Relaxed structures: P-3m1 Ag2F(10-10) on P-3m1 MgBr2(0001)

8 cells of Ag2F(10-10) on 11 of MgBr2(0001), with [1-213] along [1-100]; the film is strained by +4.9% and −2.2% in the plane and −1.7% along its normal. The learned potential PET-MAD placed the film on the substrate, for up to three pairs of terminations. DFT then relaxed up to 6 Å on each side of the interface, with the rest of the substrate held and the rest of the film rigid, and the same atoms of each slab alone.

The interface (80 Ag, 66 Br, 40 F and 33 Mg atoms), relaxed in r2SCAN+rVV10:
219
Lattice="0 6.6227 0 -21.0299 -3.3114 0 0 0 43.2" pbc="T T F"
Br -19.116 -2.206 6.918
Br -15.292 -2.206 6.918
Br -17.204 1.105 6.918
Br -13.381 1.105 6.918
Br -9.557 1.105 6.918
Br -5.733 1.105 6.918
Br -1.91 1.105 6.918
Br -11.469 4.416 6.918
Br -7.645 4.416 6.918
Br -3.822 4.416 6.918
Br 0.002 4.416 6.918
Mg -19.118 0.002 8.421
Mg -15.294 0.002 8.421
Mg -11.471 0.002 8.421
Mg -7.647 0.002 8.421
Mg -3.823 0.002 8.421
Mg 0 0.002 8.421
Mg -17.206 3.314 8.421
Mg -13.383 3.314 8.421
Mg -9.559 3.314 8.421
Mg -5.735 3.314 8.421
Mg -1.912 3.314 8.421
Br -21.027 -1.103 9.916
Br -17.204 -1.103 9.916
Br -13.38 -1.103 9.916
Br -9.557 -1.103 9.916
Br -19.116 2.209 9.916
Br -15.292 2.209 9.916
Br -11.468 2.209 9.916
Br -7.645 2.209 9.916
Br -3.821 2.209 9.916
Br -5.733 5.52 9.916
Br -1.909 5.52 9.916
Br -19.118 -2.208 13.176
Br -15.295 -2.208 13.176
Br -17.206 1.104 13.176
Br -13.383 1.104 13.176
Br -9.559 1.104 13.176
Br -5.735 1.104 13.176
Br -1.912 1.104 13.176
Br -11.471 4.415 13.176
Br -7.647 4.415 13.176
Br -3.824 4.415 13.176
Br 0 4.415 13.176
Mg -19.118 0 14.673
Mg -15.295 0 14.673
Mg -11.471 0 14.673
Mg -7.647 0 14.673
Mg -3.824 0 14.673
Mg 0 0 14.673
Mg -17.206 3.311 14.673
Mg -13.383 3.311 14.673
Mg -9.559 3.311 14.673
Mg -5.735 3.311 14.673
Mg -1.912 3.311 14.673
Br -17.206 -1.104 16.171
Br -13.383 -1.104 16.171
Br -9.559 -1.104 16.171
Br -19.118 2.208 16.171
Br -15.295 2.208 16.171
Br -11.471 2.208 16.171
Br -7.647 2.208 16.171
Br -3.824 2.208 16.171
Br 0 2.208 16.171
Br -5.735 5.519 16.171
Br -1.912 5.519 16.171
Br -19.12 -2.221 19.364
Br -15.277 -2.208 19.373
Br -21.017 1.119 19.372
Br -17.224 1.092 19.387
Br -13.398 1.084 19.382
Br -9.537 1.115 19.389
Br -5.73 1.134 19.398
Br -1.934 1.109 19.396
Br -11.481 4.421 19.397
Br -7.664 4.414 19.405
Br -3.809 4.426 19.39
Mg -21.024 -3.284 20.875
Mg -19.142 -0.031 20.881
Mg -15.315 0.006 20.894
Mg -11.45 0.014 20.867
Mg -7.64 -0.009 20.892
Mg -3.845 0.009 20.904
Mg -17.182 3.306 20.858
Mg -13.405 3.276 20.888
Mg -9.589 3.325 20.911
Mg -5.717 3.35 20.885
Mg -1.881 3.314 20.878
Br -17.211 -1.137 22.35
Br -13.388 -1.115 22.387
Br -9.571 -1.089 22.421
Br -19.117 2.207 22.383
Br -15.318 2.203 22.398
Br -11.489 2.193 22.361
Br -7.639 2.205 22.39
Br -3.818 2.24 22.427
Br 0.001 2.223 22.383
Br -5.731 5.545 22.379
Br -1.886 5.52 22.359
F -19.012 -1.347 25.038
F -13.695 1.145 25.025
F -16.347 -0.058 25.097
F -0.603 0.656 25.063
F -8.506 3.628 25.086
F -3.295 6.081 25.076
Ag -16.894 -2.362 25.201
Ag -14.268 -1.151 25.212
Ag -11.634 0.072 25.22
Ag -8.985 1.315 25.214
Ag -6.394 2.486 25.198
Ag -19.501 2.974 25.192
Ag -3.694 3.765 25.177
Ag -1.125 5.016 25.192
F -11.074 2.348 25.293
F -5.833 4.719 25.257
Ag -20.993 -0.633 26.136
Ag -15.717 1.917 26.123
Ag -7.838 -1.037 26.175
Ag -5.217 0.173 26.201
Ag -18.358 0.621 26.172
Ag -2.573 1.416 26.172
Ag -13.113 3.117 26.18
Ag -10.46 4.375 26.205
Ag -15.302 -2.32 27.494
Ag -12.675 -1.092 27.507
Ag -10.038 0.161 27.502
Ag -7.4 1.369 27.51
Ag -20.552 1.798 27.477
Ag -4.776 2.624 27.475
Ag -17.923 3.045 27.483
Ag -2.139 3.849 27.485
F -20.095 -2.442 27.851
F -17.465 -1.209 27.872
F -14.841 0.05 27.859
F -12.207 1.254 27.922
F -9.553 2.488 27.938
F -6.934 3.717 27.928
F -4.291 4.963 27.925
F -1.679 6.223 27.875
Ag -6.313 -0.841 28.883
Ag -19.471 -0.408 28.868
Ag -3.689 0.415 28.869
Ag -16.838 0.838 28.866
Ag -1.061 1.65 28.878
Ag -14.214 2.083 28.868
Ag -11.576 3.315 28.874
Ag -8.944 4.56 28.873
Ag -13.857 -1.96 29.911
Ag -11.225 -0.717 29.909
Ag -8.596 0.525 29.913
Ag -5.965 1.766 29.906
Ag -19.115 2.179 29.899
Ag -3.341 3.008 29.9
Ag -16.488 3.423 29.905
Ag -0.714 4.25 29.902
F -18.588 -2.216 30.616
F -15.959 -0.974 30.616
F -13.33 0.267 30.616
F -10.701 1.509 30.616
F -8.073 2.751 30.616
F -5.444 3.993 30.616
F -2.815 5.234 30.616
F -0.187 6.476 30.616
Ag -20.685 -1.181 31.459
Ag -4.912 -0.353 31.459
Ag -18.056 0.06 31.459
Ag -2.283 0.888 31.459
Ag -15.427 1.302 31.459
Ag -12.798 2.544 31.459
Ag -10.17 3.786 31.459
Ag -7.541 5.028 31.459
Ag -12.485 -1.426 32.397
Ag -9.856 -0.184 32.397
Ag -7.227 1.058 32.397
Ag -20.371 1.472 32.397
Ag -4.599 2.3 32.397
Ag -17.742 2.714 32.397
Ag -1.97 3.541 32.397
Ag -15.114 3.955 32.397
F -17.096 -1.876 33.43
F -14.467 -0.635 33.43
F -11.839 0.607 33.43
F -9.21 1.849 33.43
F -6.581 3.091 33.43
F -19.725 3.505 33.43
F -3.952 4.332 33.43
F -1.324 5.574 33.43
Ag -19.276 -0.753 33.839
Ag -3.504 0.075 33.839
Ag -16.648 0.489 33.839
Ag -0.875 1.316 33.839
Ag -14.019 1.73 33.839
Ag -11.39 2.972 33.839
Ag -8.761 4.214 33.839
Ag -6.133 5.456 33.839
Ag -10.926 -1.293 35.24
Ag -8.297 -0.051 35.24
Ag -5.669 1.19 35.24
Ag -18.812 1.604 35.24
Ag -3.04 2.432 35.24
Ag -16.184 2.846 35.24
Ag -0.411 3.674 35.24
Ag -13.555 4.088 35.24
Ag -20.259 -2.044 36.078
Ag -17.63 -0.802 36.078
Ag -1.858 0.026 36.078
Ag -15.001 0.439 36.078
Ag -12.373 1.681 36.078
Ag -9.744 2.923 36.078
Ag -7.115 4.165 36.078
Ag -4.486 5.407 36.078
F -15.527 -1.804 36.304
F -12.898 -0.562 36.304
F -10.27 0.679 36.304
F -7.641 1.921 36.304
F -20.785 2.335 36.304
F -5.012 3.163 36.304
F -18.156 3.577 36.304
F -2.383 4.405 36.304

The strained slab of P-3m1 Ag2F(10-10) alone (80 Ag and 40 F atoms), relaxed in r2SCAN+rVV10:
120
Lattice="0 6.6227 0 -21.0299 -3.3114 0 0 0 25.6" pbc="T T F"
F -19.046 -1.261 7.164
F -3.273 -0.433 7.165
F -16.417 -0.019 7.165
F -0.644 0.806 7.165
F -13.788 1.222 7.165
F -11.159 2.463 7.163
F -8.531 3.707 7.163
F -5.902 4.95 7.164
Ag -16.952 -2.266 7.412
Ag -14.323 -1.025 7.412
Ag -11.694 0.216 7.411
Ag -9.065 1.459 7.412
Ag -6.438 2.703 7.413
Ag -19.579 3.114 7.412
Ag -3.809 3.944 7.413
Ag -1.179 5.182 7.412
Ag -7.888 -0.933 8.234
Ag -5.259 0.31 8.229
Ag -18.402 0.722 8.233
Ag -2.629 1.551 8.229
Ag -15.774 1.964 8.231
Ag 0 2.79 8.234
Ag -13.144 3.205 8.23
Ag -10.516 4.447 8.232
Ag -15.301 -2.317 9.654
Ag -12.672 -1.075 9.654
Ag -10.044 0.169 9.655
Ag -7.415 1.41 9.655
Ag -20.558 1.824 9.654
Ag -4.786 2.65 9.655
Ag -17.93 3.065 9.655
Ag -2.157 3.892 9.654
F -20.103 -2.419 9.994
F -17.475 -1.177 9.993
F -14.844 0.061 9.997
F -12.217 1.306 9.993
F -9.589 2.549 9.992
F -6.959 3.79 9.993
F -4.33 5.029 9.996
F -1.702 6.271 9.995
Ag -6.32 -0.815 10.995
Ag -19.464 -0.402 10.996
Ag -3.691 0.425 10.996
Ag -16.834 0.84 10.995
Ag -1.063 1.667 10.996
Ag -14.206 2.081 10.996
Ag -11.578 3.323 10.996
Ag -8.949 4.566 10.995
Ag -13.841 -1.979 12.054
Ag -11.212 -0.737 12.055
Ag -8.583 0.505 12.054
Ag -5.954 1.746 12.055
Ag -19.098 2.16 12.054
Ag -3.326 2.988 12.054
Ag -16.469 3.402 12.054
Ag -0.697 4.23 12.054
F -18.567 -2.243 12.754
F -15.938 -1.001 12.754
F -13.309 0.241 12.754
F -10.681 1.483 12.754
F -8.052 2.724 12.754
F -5.423 3.966 12.754
F -2.794 5.208 12.754
F -0.166 6.45 12.754
Ag -20.664 -1.208 13.597
Ag -4.891 -0.38 13.597
Ag -18.035 0.034 13.597
Ag -2.263 0.862 13.597
Ag -15.406 1.276 13.597
Ag -12.778 2.517 13.597
Ag -10.149 3.759 13.597
Ag -7.52 5.001 13.597
Ag -12.464 -1.452 14.535
Ag -9.835 -0.21 14.535
Ag -7.207 1.031 14.535
Ag -20.35 1.445 14.535
Ag -4.578 2.273 14.535
Ag -17.722 2.687 14.535
Ag -1.949 3.515 14.535
Ag -15.093 3.929 14.535
F -17.075 -1.903 15.569
F -14.447 -0.661 15.569
F -11.818 0.581 15.569
F -9.189 1.822 15.569
F -6.56 3.064 15.569
F -19.704 3.478 15.569
F -3.932 4.306 15.569
F -1.303 5.548 15.569
Ag -19.256 -0.78 15.978
Ag -3.483 0.048 15.978
Ag -16.627 0.462 15.978
Ag -0.855 1.29 15.978
Ag -13.998 1.704 15.978
Ag -11.37 2.946 15.978
Ag -8.741 4.187 15.978
Ag -6.112 5.429 15.978
Ag -10.905 -1.32 17.379
Ag -8.277 -0.078 17.379
Ag -5.648 1.164 17.379
Ag -18.792 1.578 17.379
Ag -3.019 2.406 17.379
Ag -16.163 2.82 17.379
Ag -0.391 3.647 17.379
Ag -13.534 4.061 17.379
Ag -20.238 -2.071 18.216
Ag -17.609 -0.829 18.216
Ag -1.837 -0.001 18.216
Ag -14.981 0.413 18.216
Ag -12.352 1.655 18.216
Ag -9.723 2.896 18.216
Ag -7.094 4.138 18.216
Ag -4.466 5.38 18.216
F -15.506 -1.831 18.442
F -12.877 -0.589 18.442
F -10.249 0.653 18.442
F -7.62 1.894 18.442
F -20.764 2.308 18.442
F -4.991 3.136 18.442
F -18.135 3.55 18.442
F -2.362 4.378 18.442
